Relaxed structures from a DFT study of a Ga vacancy near the interface of pseudomorphic Al0.5Ga0.5N on GaN(0001)

They can include metastable forms and reference structures, such as a clean host or a free molecule. Learned potentials proposed many of the starting structures, and made any amorphous part.

A periodic cell (Al40Ga119N160, charge +1, net moment 2 μB), relaxed in r2SCAN:
319
Lattice="12.7344 0 0 0 11.0283 0 0 0 25.6158" pbc="T T T"
N 0.001 1.84 0.732
N 3.181 1.837 0.688
N 6.368 1.84 0.733
N 9.548 1.838 0.686
N 1.589 4.595 0.686
N 4.776 4.596 0.734
N 7.957 4.595 0.686
N 11.143 4.597 0.731
N 3.184 7.354 0.728
N 6.365 7.352 0.688
N 9.552 7.354 0.733
N 12.732 7.352 0.686
N 1.592 10.111 0.735
N 4.773 10.11 0.689
N 7.96 10.111 0.734
N 11.14 10.109 0.688
Ga 4.769 0.918 1.35
Ga 11.135 0.917 1.348
Ga 3.177 3.673 1.349
Ga 9.544 3.674 1.347
Ga 1.586 6.431 1.347
Ga 7.954 6.43 1.349
Ga 6.362 9.188 1.349
Ga 12.727 9.188 1.349
Ga 1.596 0.924 1.362
Ga 7.964 0.924 1.36
Ga 0.003 3.68 1.36
Ga 6.373 3.68 1.361
Ga 4.78 6.438 1.359
Ga 11.146 6.436 1.36
Ga 3.188 9.194 1.36
Ga 9.555 9.194 1.361
N 1.592 0.921 3.31
N 4.772 0.919 3.303
N 7.96 0.921 3.31
N 11.139 0.919 3.302
N 0.001 3.678 3.309
N 3.18 3.676 3.302
N 6.368 3.678 3.31
N 9.548 3.676 3.301
N 1.589 6.433 3.301
N 4.776 6.435 3.309
N 7.956 6.433 3.302
N 11.143 6.435 3.309
N 3.184 9.191 3.309
N 6.364 9.19 3.303
N 9.551 9.192 3.31
N 12.731 9.189 3.302
Ga 3.183 1.839 3.944
Ga 6.365 1.838 3.94
Ga 9.551 1.839 3.943
Ga 12.732 1.838 3.94
Ga 1.591 4.596 3.943
Ga 4.773 4.595 3.94
Ga 7.959 4.596 3.943
Ga 11.14 4.595 3.939
Ga 0 7.353 3.943
Ga 3.182 7.352 3.94
Ga 6.367 7.353 3.943
Ga 9.549 7.352 3.94
Ga 1.59 10.109 3.94
Ga 4.775 10.11 3.943
Ga 7.957 10.11 3.94
Ga 11.142 10.111 3.943
N 3.183 1.839 5.898
N 6.365 1.838 5.895
N 9.55 1.838 5.896
N 12.733 1.838 5.895
N 1.591 4.596 5.897
N 4.774 4.595 5.895
N 7.958 4.595 5.897
N 11.141 4.595 5.895
N -0.001 7.352 5.897
N 3.182 7.352 5.896
N 6.366 7.352 5.897
N 9.549 7.352 5.895
N 1.59 10.109 5.895
N 4.774 10.109 5.897
N 7.957 10.109 5.895
N 11.142 10.11 5.897
Ga 1.59 0.919 6.529
Ga 4.774 0.919 6.529
Ga 7.957 0.919 6.529
Ga 11.141 0.919 6.529
Ga 3.182 3.677 6.529
Ga 6.365 3.676 6.529
Ga 9.55 3.676 6.529
Ga 12.732 3.676 6.529
Ga 1.591 6.433 6.53
Ga 4.774 6.433 6.529
Ga 7.958 6.433 6.529
Ga 11.141 6.433 6.529
Ga -0.001 9.19 6.529
Ga 3.182 9.19 6.529
Ga 6.366 9.19 6.53
Ga 9.549 9.19 6.528
N 1.589 0.918 8.487
N 4.774 0.918 8.485
N 7.957 0.919 8.486
N 11.141 0.919 8.484
N 3.182 3.676 8.486
N 6.365 3.676 8.487
N 9.549 3.676 8.484
N 12.732 3.676 8.487
N 1.59 6.433 8.486
N 4.773 6.433 8.488
N 7.957 6.433 8.485
N 11.14 6.433 8.487
N 3.181 9.189 8.488
N 6.365 9.19 8.486
N 9.549 9.19 8.486
N 12.733 9.19 8.486
Ga 3.183 1.838 9.113
Ga 6.365 1.837 9.117
Ga 9.55 1.839 9.115
Ga 12.731 1.837 9.117
Ga 1.591 4.595 9.115
Ga 4.773 4.594 9.118
Ga 7.959 4.595 9.114
Ga 11.139 4.594 9.117
Ga -0.001 7.352 9.115
Ga 3.181 7.351 9.118
Ga 6.367 7.352 9.115
Ga 9.548 7.352 9.117
Ga 1.589 10.108 9.118
Ga 4.774 10.11 9.115
Ga 7.957 10.109 9.116
Ga 11.141 10.11 9.114
N 3.184 1.838 11.07
N 6.364 1.836 11.077
N 9.551 1.839 11.072
N 12.729 1.836 11.077
N 1.591 4.596 11.074
N 4.772 4.593 11.08
N 7.96 4.595 11.071
N 11.138 4.593 11.077
N 3.179 7.35 11.081
N 0 7.352 11.073
N 6.367 7.352 11.074
N 9.547 7.351 11.077
N 1.588 10.107 11.08
N 4.775 10.11 11.074
N 7.956 10.108 11.076
N 11.142 10.111 11.071
Ga 1.591 0.921 11.697
Ga 4.772 0.919 11.708
Ga 7.959 0.919 11.7
Ga 11.138 0.917 11.71
Ga 3.179 3.672 11.706
Ga 6.369 3.675 11.697
Ga 9.547 3.674 11.711
Ga 12.732 3.675 11.698
Ga 1.587 6.431 11.709
Ga 4.775 6.433 11.699
Ga 7.957 6.43 11.708
Ga 11.14 6.432 11.698
Ga 3.183 9.19 11.7
Ga 6.365 9.19 11.706
Ga 9.55 9.191 11.699
Ga 12.728 9.189 11.707
N 1.621 0.938 13.655
N 4.743 0.902 13.679
N 7.99 0.937 13.657
N 11.109 0.901 13.681
N 0.028 3.693 13.655
N 3.15 3.653 13.677
N 6.4 3.693 13.655
N 9.518 3.658 13.681
N 1.559 6.414 13.686
N 7.928 6.414 13.678
N 11.171 6.45 13.655
N 4.804 6.451 13.663
N 3.213 9.206 13.664
N 6.337 9.174 13.675
N 9.58 9.208 13.657
N 12.698 9.173 13.676
Al 1.59 4.588 14.249
Al 6.373 7.355 14.245
Al 12.727 7.354 14.249
Al 4.78 10.112 14.247
Al 3.182 1.835 14.255
Ga 6.369 1.838 14.266
Al 9.55 1.839 14.257
Ga 12.732 1.838 14.267
Ga 4.775 4.586 14.255
Al 7.959 4.595 14.256
Ga 11.141 4.595 14.268
Ga 3.181 7.35 14.258
Ga 9.55 7.353 14.266
Ga 1.584 10.113 14.257
Ga 7.96 10.111 14.267
Al 11.139 10.11 14.256
N 1.559 4.567 16.147
N 6.339 7.339 16.142
N 12.695 7.337 16.146
N 4.749 10.091 16.145
N 3.15 1.813 16.158
N 9.517 1.821 16.157
N 0.028 1.853 16.231
N 6.397 1.855 16.231
N 4.801 4.603 16.218
N 7.923 4.578 16.157
N 11.172 4.613 16.233
N 9.579 7.371 16.23
N 1.613 10.126 16.22
N 7.988 10.128 16.232
N 11.107 10.091 16.156
N 3.21 7.366 16.257
Al 4.787 6.429 16.741
Al 3.185 9.198 16.744
Al 1.592 0.919 16.788
Ga 4.771 0.914 16.792
Al 7.964 0.923 16.791
Ga 11.131 0.915 16.794
Al 0 3.675 16.787
Ga 3.174 3.666 16.789
Al 6.37 3.678 16.787
Ga 9.541 3.672 16.797
Ga 1.578 6.424 16.761
Ga 7.952 6.431 16.791
Al 11.143 6.435 16.787
Ga 6.362 9.187 16.791
Al 9.553 9.193 16.79
Ga 12.721 9.186 16.789
N 5.022 6.331 18.618
N 3.217 9.447 18.626
N 1.619 0.94 18.69
N 7.996 0.942 18.689
N 0.021 3.68 18.688
N 6.404 3.693 18.688
N 1.323 6.277 18.681
N 11.159 6.451 18.687
N 9.584 9.212 18.69
N 4.753 0.909 18.759
N 11.103 0.9 18.759
N 3.15 3.643 18.759
N 9.515 3.659 18.761
N 7.937 6.417 18.758
N 6.343 9.176 18.762
N 12.69 9.176 18.76
Al 3.18 1.82 19.333
Ga 6.387 1.844 19.336
Al 9.544 1.84 19.332
Ga 12.725 1.831 19.337
Al 7.956 4.595 19.332
Ga 11.142 4.597 19.333
Ga 9.554 7.365 19.336
Ga 7.978 10.124 19.335
Al 11.125 10.114 19.333
Al 1.581 4.523 19.352
Ga 4.771 4.553 19.354
Al 6.414 7.381 19.356
Al 12.669 7.379 19.352
Ga 1.552 10.123 19.357
Al 4.825 10.134 19.358
N 3.147 1.816 21.225
N 9.514 1.819 21.224
N 1.556 4.563 21.23
N 7.922 4.577 21.224
N 6.339 7.338 21.232
N 12.689 7.339 21.23
N 4.748 10.094 21.233
N 11.105 10.089 21.225
N 0.026 1.856 21.295
N 6.401 1.856 21.295
N 4.807 4.603 21.299
N 11.173 4.615 21.294
N 9.581 7.373 21.295
N 1.613 10.134 21.301
N 7.99 10.129 21.296
N 3.211 7.372 21.519
Al 1.59 0.932 21.876
Ga 4.77 0.926 21.878
Al 7.966 0.922 21.873
Ga 11.128 0.914 21.873
Ga 3.174 3.664 21.884
Al 6.38 3.673 21.875
Ga 9.541 3.67 21.87
Al 12.728 3.674 21.875
Ga 1.545 6.407 21.866
Al 4.824 6.41 21.88
Ga 7.96 6.424 21.877
Al 11.137 6.434 21.876
Al 3.186 9.247 21.883
Ga 6.365 9.19 21.886
Al 9.554 9.195 21.874
Ga 12.716 9.191 21.884
N 1.626 0.942 23.765
N 4.741 0.902 23.828
N 7.995 0.941 23.763
N 11.106 0.9 23.826
N 0.033 3.697 23.763
N 3.148 3.655 23.831
N 6.403 3.697 23.764
N 9.515 3.658 23.824
N 1.552 6.411 23.826
N 7.925 6.414 23.827
N 4.817 6.451 23.769
N 11.176 6.455 23.764
N 3.218 9.221 23.771
N 6.334 9.172 23.832
N 9.586 9.212 23.764
N 12.697 9.172 23.831
Ga 0.001 1.842 24.403
Al 3.179 1.835 24.413
Ga 6.375 1.842 24.404
Al 9.547 1.838 24.408
Al 1.586 4.588 24.411
Ga 4.781 4.591 24.407
Al 7.957 4.594 24.409
Ga 11.145 4.598 24.402
Ga 3.187 7.356 24.398
Al 6.37 7.354 24.414
Ga 9.556 7.358 24.404
Al 12.724 7.353 24.411
Ga 1.589 10.118 24.408
Al 4.778 10.113 24.415
Ga 7.967 10.116 24.405
Al 11.135 10.11 24.411

A periodic cell (Al40Ga119N160, charge -1), relaxed in r2SCAN:
319
Lattice="12.7344 0 0 0 11.0283 0 0 0 25.6158" pbc="T T T"
N -0.001 1.839 0.731
N 3.18 1.836 0.684
N 6.368 1.84 0.731
N 9.547 1.838 0.686
N 1.587 4.591 0.683
N 4.775 4.594 0.729
N 7.956 4.594 0.685
N 11.142 4.596 0.731
N 3.184 7.353 0.708
N 6.365 7.352 0.685
N 9.55 7.354 0.733
N 12.728 7.352 0.684
N 1.59 10.111 0.73
N 4.774 10.11 0.684
N 7.96 10.111 0.733
N 11.138 10.109 0.687
Ga 1.595 0.922 1.347
Ga 4.768 0.916 1.335
Ga 7.962 0.923 1.349
Ga 11.136 0.916 1.337
Ga 0.004 3.679 1.347
Ga 3.176 3.673 1.333
Ga 6.37 3.68 1.348
Ga 9.543 3.674 1.337
Ga 1.589 6.432 1.323
Ga 4.774 6.439 1.337
Ga 7.951 6.43 1.336
Ga 11.146 6.437 1.348
Ga 3.187 9.188 1.337
Ga 6.36 9.187 1.335
Ga 12.727 9.187 1.334
Ga 9.554 9.193 1.35
N 1.592 0.92 3.305
N 4.772 0.918 3.297
N 7.959 0.92 3.306
N 11.139 0.918 3.299
N 0 3.677 3.305
N 3.18 3.675 3.296
N 6.367 3.677 3.305
N 9.547 3.675 3.299
N 1.589 6.432 3.29
N 4.775 6.435 3.299
N 7.955 6.432 3.298
N 11.142 6.434 3.306
N 3.184 9.19 3.299
N 6.364 9.189 3.297
N 9.551 9.191 3.307
N 12.73 9.189 3.297
Ga 3.183 1.839 3.933
Ga 6.364 1.838 3.931
Ga 9.55 1.839 3.936
Ga 12.732 1.838 3.931
Ga 1.591 4.597 3.931
Ga 4.772 4.596 3.928
Ga 7.958 4.596 3.935
Ga 11.14 4.595 3.931
Ga 0.001 7.352 3.931
Ga 3.181 7.351 3.926
Ga 6.365 7.352 3.932
Ga 9.548 7.351 3.931
Ga 1.591 10.108 3.928
Ga 4.773 10.109 3.931
Ga 7.956 10.109 3.931
Ga 11.142 10.11 3.935
N 3.182 1.838 5.891
N 6.365 1.838 5.89
N 9.55 1.838 5.893
N 12.732 1.838 5.89
N 1.59 4.595 5.889
N 4.773 4.595 5.887
N 7.958 4.595 5.892
N 11.141 4.595 5.89
N -0.001 7.352 5.89
N 3.182 7.352 5.886
N 6.366 7.352 5.89
N 9.549 7.352 5.89
N 1.59 10.108 5.888
N 4.774 10.109 5.889
N 7.957 10.109 5.89
N 11.142 10.109 5.892
Ga 1.59 0.918 6.524
Ga 4.774 0.919 6.524
Ga 7.957 0.919 6.525
Ga 11.141 0.919 6.526
Ga 3.182 3.676 6.523
Ga 6.364 3.676 6.524
Ga 9.55 3.676 6.526
Ga 12.733 3.676 6.524
Ga 1.591 6.433 6.523
Ga 4.773 6.433 6.523
Ga 7.957 6.433 6.525
Ga 11.141 6.433 6.524
Ga -0.001 9.19 6.524
Ga 3.181 9.189 6.523
Ga 6.365 9.19 6.524
Ga 9.549 9.19 6.525
N 1.589 0.918 8.481
N 4.774 0.918 8.478
N 7.957 0.919 8.482
N 11.141 0.919 8.48
N 3.182 3.676 8.478
N 6.365 3.676 8.482
N 9.549 3.676 8.48
N 12.732 3.675 8.482
N 1.59 6.433 8.478
N 4.773 6.432 8.48
N 7.958 6.433 8.479
N 11.141 6.432 8.482
N 3.182 9.189 8.48
N 6.366 9.19 8.479
N 9.549 9.19 8.482
N 12.733 9.19 8.479
Ga 3.183 1.838 9.115
Ga 6.364 1.837 9.119
Ga 9.55 1.838 9.118
Ga 12.732 1.837 9.12
Ga 1.591 4.595 9.116
Ga 4.772 4.594 9.119
Ga 7.958 4.595 9.117
Ga 11.14 4.594 9.12
Ga 0 7.352 9.116
Ga 3.181 7.351 9.118
Ga 6.366 7.352 9.116
Ga 9.548 7.351 9.119
Ga 1.589 10.108 9.119
Ga 4.774 10.109 9.116
Ga 7.957 10.108 9.118
Ga 11.142 10.109 9.117
N 3.184 1.838 11.066
N 6.364 1.836 11.074
N 9.552 1.839 11.071
N 12.731 1.836 11.075
N 1.592 4.595 11.068
N 4.771 4.593 11.074
N 7.96 4.595 11.069
N 11.139 4.593 11.075
N 3.179 7.35 11.071
N 0.001 7.352 11.068
N 6.368 7.352 11.067
N 9.547 7.35 11.074
N 1.588 10.107 11.073
N 4.776 10.11 11.067
N 7.957 10.108 11.073
N 11.143 10.11 11.068
Ga 1.593 0.919 11.708
Ga 4.771 0.917 11.717
Ga 7.959 0.92 11.709
Ga 11.14 0.917 11.72
Ga 0 3.676 11.709
Ga 3.179 3.673 11.718
Ga 6.367 3.676 11.708
Ga 9.547 3.675 11.721
Ga 1.589 6.431 11.719
Ga 4.774 6.434 11.708
Ga 7.956 6.431 11.717
Ga 11.143 6.433 11.709
Ga 3.184 9.188 11.708
Ga 6.364 9.189 11.714
Ga 9.551 9.191 11.708
Ga 12.731 9.188 11.717
N 1.623 0.936 13.655
N 4.744 0.901 13.677
N 7.99 0.938 13.658
N 11.111 0.901 13.682
N 0.03 3.693 13.657
N 3.15 3.654 13.676
N 6.399 3.694 13.655
N 9.519 3.659 13.683
N 1.56 6.413 13.678
N 7.928 6.414 13.678
N 4.805 6.451 13.654
N 11.174 6.45 13.656
N 3.215 9.205 13.654
N 6.338 9.173 13.672
N 9.582 9.209 13.657
N 12.701 9.171 13.675
Ga 0.003 1.838 14.284
Al 3.183 1.835 14.272
Ga 6.366 1.839 14.284
Al 9.55 1.839 14.27
Al 1.592 4.595 14.272
Ga 4.773 4.594 14.28
Al 7.957 4.596 14.271
Ga 11.145 4.596 14.285
Al 0.002 7.352 14.27
Ga 3.182 7.351 14.294
Al 6.366 7.354 14.263
Ga 9.552 7.353 14.283
Ga 1.592 10.107 14.281
Al 4.776 10.107 14.264
Ga 7.959 10.11 14.282
Al 11.143 10.108 14.269
N 6.339 7.341 16.145
N 4.752 10.088 16.146
N 3.151 1.81 16.163
N 9.518 1.822 16.162
N 0.03 1.852 16.236
N 6.397 1.856 16.236
N 1.56 4.568 16.154
N 4.8 4.604 16.223
N 7.923 4.58 16.163
N 11.173 4.613 16.239
N 12.7 7.337 16.152
N 3.213 7.366 16.243
N 9.581 7.371 16.235
N 1.615 10.122 16.224
N 7.992 10.129 16.236
N 11.108 10.091 16.16
Al 1.598 0.91 16.813
Ga 4.767 0.904 16.818
Al 7.963 0.924 16.806
Ga 11.135 0.914 16.811
Al 0.01 3.679 16.812
Ga 3.172 3.67 16.812
Al 6.364 3.683 16.811
Ga 9.541 3.676 16.813
Al 4.78 6.437 16.821
Ga 7.943 6.436 16.814
Al 11.154 6.44 16.808
Al 3.193 9.187 16.827
Ga 6.356 9.184 16.811
Al 9.556 9.194 16.805
Ga 12.73 9.18 16.812
Ga 1.594 6.432 16.855
N 4.999 6.355 18.644
N 3.23 9.413 18.648
N 1.613 0.946 18.704
N 8 0.941 18.698
N 0.011 3.663 18.703
N 6.41 3.685 18.701
N 1.357 6.298 18.724
N 11.151 6.455 18.701
N 9.586 9.215 18.699
N 4.764 0.92 18.774
N 11.101 0.895 18.769
N 3.147 3.647 18.769
N 9.514 3.659 18.771
N 7.948 6.422 18.771
N 6.348 9.182 18.769
N 12.693 9.175 18.769
Al 3.179 1.827 19.335
Ga 6.382 1.848 19.342
Al 9.545 1.838 19.337
Ga 12.733 1.829 19.343
Al 1.577 4.578 19.342
Ga 4.764 4.615 19.34
Al 7.948 4.6 19.336
Ga 11.152 4.602 19.335
Al 6.362 7.362 19.347
Ga 9.556 7.367 19.346
Al 12.725 7.355 19.347
Ga 1.611 10.088 19.342
Al 4.777 10.108 19.345
Ga 7.969 10.117 19.339
Al 11.138 10.106 19.339
N 3.147 1.813 21.233
N 9.514 1.819 21.232
N 1.549 4.558 21.237
N 7.921 4.578 21.232
N 6.339 7.338 21.239
N 12.683 7.336 21.24
N 4.748 10.096 21.24
N 11.103 10.09 21.234
N 0.024 1.852 21.308
N 6.403 1.857 21.307
N 4.806 4.602 21.305
N 11.17 4.615 21.303
N 9.579 7.375 21.309
N 1.613 10.132 21.307
N 7.992 10.13 21.305
N 3.204 7.365 21.499
Ga 1.586 6.429 21.827
Al 4.774 6.434 21.844
Al 3.184 9.191 21.843
Al 1.593 0.92 21.866
Ga 4.767 0.915 21.866
Al 7.963 0.922 21.87
Ga 11.13 0.912 21.869
Al -0.001 3.676 21.869
Ga 3.172 3.671 21.864
Al 6.369 3.679 21.866
Ga 9.539 3.674 21.864
Ga 7.947 6.431 21.868
Al 11.143 6.437 21.871
Ga 6.355 9.186 21.87
Al 9.554 9.195 21.872
Ga 12.726 9.184 21.868
N 1.624 0.944 23.767
N 4.742 0.904 23.831
N 7.995 0.94 23.768
N 11.104 0.898 23.832
N 0.028 3.693 23.768
N 3.147 3.655 23.83
N 6.405 3.696 23.766
N 9.514 3.656 23.829
N 1.539 6.404 23.831
N 4.826 6.444 23.768
N 7.927 6.413 23.832
N 11.171 6.453 23.769
N 3.217 9.231 23.769
N 6.334 9.172 23.834
N 9.585 9.212 23.77
N 12.696 9.172 23.833
Ga 3.184 7.354 24.342
Ga 0.002 1.84 24.39
Al 3.179 1.837 24.398
Ga 6.371 1.843 24.39
Al 9.546 1.837 24.401
Al 1.584 4.593 24.393
Ga 4.779 4.597 24.386
Al 7.954 4.594 24.399
Ga 11.144 4.598 24.391
Al 12.729 7.348 24.395
Al 6.365 7.35 24.397
Ga 9.554 7.355 24.392
Ga 1.595 10.114 24.387
Al 4.772 10.112 24.397
Ga 7.962 10.113 24.393
Al 11.138 10.107 24.401

A periodic cell (Al40Ga119N160, charge +1), relaxed in r2SCAN:
319
Lattice="12.7344 0 0 0 11.0283 0 0 0 25.6158" pbc="T T T"
N 1.604 4.615 0.645
N 0.023 7.356 0.646
N 9.565 1.846 0.677
N 0.018 1.852 0.711
N 3.194 1.852 0.669
N 6.382 1.85 0.725
N 4.789 4.612 0.703
N 7.971 4.603 0.677
N 11.161 4.606 0.709
N 3.2 7.364 0.7
N 6.377 7.359 0.666
N 9.573 7.362 0.718
N 1.613 10.117 0.7
N 4.784 10.118 0.665
N 7.978 10.121 0.728
N 11.161 10.116 0.67
Ga 1.611 0.93 1.34
Ga 4.78 0.926 1.334
Ga 11.154 0.925 1.334
Ga 0.023 3.692 1.338
Ga 3.189 3.689 1.325
Ga 6.382 3.692 1.347
Ga 9.561 3.683 1.336
Ga 1.603 6.441 1.33
Ga 4.794 6.447 1.345
Ga 7.969 6.44 1.333
Ga 11.169 6.445 1.34
Ga 0.014 9.192 1.325
Ga 3.203 9.202 1.344
Ga 6.374 9.196 1.333
Ga 7.979 0.934 1.354
Ga 9.575 9.202 1.35
N 1.601 0.923 3.293
N 4.779 0.923 3.291
N 7.967 0.927 3.305
N 11.149 0.923 3.291
N 0.012 3.684 3.292
N 3.187 3.683 3.283
N 6.373 3.685 3.299
N 9.557 3.682 3.293
N 1.599 6.438 3.285
N 4.783 6.441 3.296
N 7.964 6.439 3.291
N 11.155 6.44 3.293
N 0.008 9.192 3.283
N 3.192 9.195 3.295
N 6.371 9.195 3.29
N 9.561 9.197 3.301
Ga 0.007 1.843 3.929
Ga 3.19 1.845 3.932
Ga 6.371 1.844 3.934
Ga 9.559 1.844 3.938
Ga 1.6 4.601 3.934
Ga 4.779 4.601 3.932
Ga 7.966 4.601 3.936
Ga 11.151 4.6 3.93
Ga 0.009 7.358 3.934
Ga 3.189 7.357 3.933
Ga 6.374 7.358 3.936
Ga 9.558 7.356 3.931
Ga 1.598 10.113 3.93
Ga 4.782 10.115 3.936
Ga 7.965 10.113 3.933
Ga 11.153 10.114 3.934
N 0.001 1.839 5.888
N 3.183 1.84 5.89
N 6.365 1.839 5.892
N 9.551 1.839 5.894
N 1.592 4.596 5.891
N 4.773 4.596 5.89
N 7.957 4.596 5.893
N 11.143 4.596 5.889
N 0.001 7.353 5.891
N 3.182 7.353 5.89
N 6.366 7.353 5.892
N 9.55 7.352 5.89
N 1.592 10.11 5.888
N 4.774 10.111 5.893
N 7.957 10.109 5.892
N 11.144 10.11 5.891
Ga 1.591 0.919 6.528
Ga 4.773 0.92 6.53
Ga 7.956 0.919 6.529
Ga 11.143 0.919 6.527
Ga 3.182 3.676 6.53
Ga 6.364 3.677 6.53
Ga 9.549 3.678 6.528
Ga 12.733 3.676 6.527
Ga 1.591 6.434 6.529
Ga 4.773 6.434 6.53
Ga 7.957 6.434 6.529
Ga 11.141 6.433 6.527
Ga 0 9.191 6.528
Ga 3.182 9.191 6.529
Ga 6.365 9.191 6.53
Ga 9.549 9.19 6.528
N 1.585 0.914 8.491
N 4.766 0.914 8.491
N 7.948 0.915 8.49
N 11.135 0.915 8.486
N 3.176 3.671 8.489
N 6.356 3.673 8.491
N 9.541 3.674 8.487
N 12.726 3.671 8.488
N 1.583 6.429 8.487
N 4.765 6.429 8.491
N 7.947 6.431 8.488
N 11.133 6.43 8.488
N 3.175 9.186 8.49
N 6.357 9.186 8.489
N 9.541 9.187 8.49
N 12.728 9.187 8.486
Ga 3.176 1.835 9.127
Ga 6.355 1.834 9.126
Ga 9.542 1.835 9.117
Ga 12.726 1.832 9.123
Ga 1.584 4.59 9.122
Ga 4.763 4.592 9.128
Ga 7.948 4.593 9.122
Ga 11.132 4.59 9.121
Ga 3.172 7.347 9.126
Ga 6.356 7.349 9.125
Ga 9.539 7.347 9.123
Ga 12.726 7.349 9.12
Ga 1.583 10.103 9.126
Ga 4.766 10.105 9.126
Ga 7.947 10.104 9.124
Ga 11.136 10.105 9.12
N 3.172 1.831 11.091
N 6.345 1.831 11.091
N 9.537 1.831 11.077
N 12.721 1.826 11.087
N 1.579 4.586 11.082
N 4.754 4.59 11.093
N 7.94 4.59 11.084
N 11.125 4.585 11.085
N 3.162 7.342 11.088
N 6.346 7.346 11.088
N 9.528 7.341 11.087
N 12.719 7.345 11.08
N 1.578 10.095 11.091
N 4.759 10.099 11.089
N 7.937 10.1 11.089
N 11.132 10.1 11.081
Ga 1.579 0.906 11.716
Ga 4.757 0.905 11.73
Ga 7.942 0.914 11.708
Ga 11.125 0.909 11.716
Ga 3.165 3.668 11.731
Ga 6.346 3.672 11.717
Ga 9.529 3.668 11.716
Ga 12.72 3.666 11.71
Ga 1.57 6.421 11.721
Ga 4.752 6.429 11.724
Ga 7.933 6.426 11.725
Ga 11.126 6.426 11.709
Ga 3.169 9.175 11.724
Ga 6.346 9.18 11.732
Ga 9.535 9.183 11.706
Ga 12.72 9.178 11.726
N 1.609 0.913 13.679
N 4.724 0.879 13.708
N 7.966 0.931 13.668
N 11.092 0.889 13.687
N 9.491 3.649 13.687
N 0.01 3.677 13.669
N 3.132 3.65 13.71
N 6.364 3.69 13.681
N 1.529 6.396 13.688
N 4.766 6.449 13.69
N 7.89 6.41 13.701
N 11.147 6.44 13.668
N 3.196 9.177 13.69
N 6.311 9.161 13.711
N 9.561 9.2 13.664
N 12.692 9.157 13.705
Al 3.165 1.825 14.273
Ga 6.345 1.831 14.284
Al 9.531 1.829 14.26
Ga 12.719 1.818 14.274
Al 1.563 4.589 14.281
Ga 4.749 4.603 14.303
Al 7.931 4.587 14.269
Ga 11.118 4.58 14.268
Ga 3.127 7.322 14.319
Al 6.326 7.342 14.293
Ga 9.522 7.344 14.272
Al 12.714 7.329 14.279
Ga 1.587 10.085 14.299
Al 4.747 10.086 14.295
Ga 7.941 10.104 14.276
Al 11.125 10.096 14.261
N 0.02 1.816 16.24
N 3.136 1.803 16.173
N 9.5 1.809 16.159
N 1.52 4.55 16.177
N 7.893 4.571 16.169
N 11.141 4.59 16.231
N 6.268 7.324 16.21
N 12.66 7.308 16.176
N 9.535 7.36 16.236
N 4.703 10.052 16.212
N 7.971 10.127 16.241
N 11.095 10.075 16.159
N 6.368 1.858 16.253
N 4.768 4.645 16.292
N 3.11 7.313 16.298
N 1.635 10.081 16.287
Al 1.591 0.887 16.804
Ga 4.748 0.897 16.807
Al 7.944 0.925 16.798
Ga 11.115 0.897 16.794
Al 12.703 3.641 16.779
Ga 3.145 3.662 16.786
Al 6.335 3.69 16.809
Ga 9.511 3.661 16.796
Ga 7.909 6.422 16.803
Al 11.098 6.415 16.777
Ga 6.355 9.187 16.817
Al 9.538 9.185 16.792
Ga 12.709 9.161 16.781
Al 4.684 6.474 16.859
Al 3.176 9.098 16.857
Ga 1.48 6.367 17.016
N 1.653 0.866 18.703
N 7.983 0.967 18.693
N 12.728 3.639 18.676
N 6.341 3.752 18.707
N 11.118 6.428 18.674
N 12.717 9.139 18.746
N 9.593 9.208 18.688
N 4.733 0.879 18.769
N 11.101 0.881 18.758
N 3.126 3.662 18.751
N 9.484 3.658 18.757
N 7.874 6.425 18.765
N 3.352 8.968 18.849
N 6.388 9.209 18.776
N 4.653 6.692 18.852
Ga 0.006 1.789 19.327
Al 3.178 1.818 19.331
Al 9.544 1.841 19.328
Ga 6.361 1.866 19.333
Al 1.533 4.54 19.257
Al 7.929 4.607 19.336
Ga 11.119 4.576 19.317
Al 12.667 7.321 19.255
Ga 9.526 7.36 19.328
Ga 8.002 10.148 19.339
Al 11.144 10.095 19.323
Ga 4.709 4.649 19.355
Al 6.382 7.429 19.374
N 3.381 7.47 19.416
Ga 1.617 10.026 19.351
Al 4.851 10.104 19.372
N 3.363 7.458 20.988
N 1.571 4.608 21.142
N 0.007 7.327 21.141
N 3.164 1.836 21.216
N 9.536 1.829 21.218
N 7.938 4.593 21.223
N 6.399 7.371 21.241
N 4.804 10.136 21.24
N 11.138 10.092 21.212
N 0.053 1.861 21.28
N 6.418 1.883 21.289
N 4.816 4.639 21.287
N 11.185 4.617 21.272
N 9.614 7.383 21.283
N 1.652 10.129 21.283
N 8.03 10.153 21.296
Ga 1.638 6.458 21.739
Al 0.015 3.692 21.835
Ga 3.183 3.689 21.844
Al 11.175 6.435 21.837
Al 4.855 6.463 21.806
Ga 0.015 9.185 21.842
Al 3.248 9.248 21.805
Al 1.614 0.933 21.857
Al 7.986 0.944 21.868
Ga 11.151 0.921 21.86
Ga 4.793 0.954 21.874
Al 6.391 3.699 21.863
Ga 9.554 3.679 21.862
Ga 7.996 6.439 21.876
Ga 6.411 9.22 21.89
Al 9.585 9.205 21.865
N 1.649 0.947 23.744
N 0.062 3.714 23.726
N 1.609 6.442 23.714
N 4.823 6.483 23.699
N 11.211 6.467 23.728
N 3.25 9.208 23.697
N 4.758 0.918 23.82
N 11.129 0.91 23.813
N 8.012 0.958 23.758
N 3.163 3.673 23.793
N 6.417 3.716 23.752
N 9.536 3.669 23.815
N 7.951 6.426 23.823
N 6.362 9.19 23.829
N 9.611 9.223 23.754
N 12.724 9.176 23.791
Al 9.568 1.849 24.399
Ga 0.027 1.855 24.38
Al 3.195 1.851 24.392
Ga 6.391 1.859 24.397
Al 1.611 4.617 24.362
Ga 4.793 4.621 24.369
Al 7.975 4.605 24.4
Ga 11.17 4.61 24.377
Al 0.031 7.36 24.363
Ga 3.215 7.372 24.372
Al 6.386 7.367 24.387
Ga 9.586 7.367 24.388
Ga 1.623 10.116 24.366
Al 4.794 10.121 24.387
Ga 7.993 10.131 24.4
Al 11.164 10.118 24.392
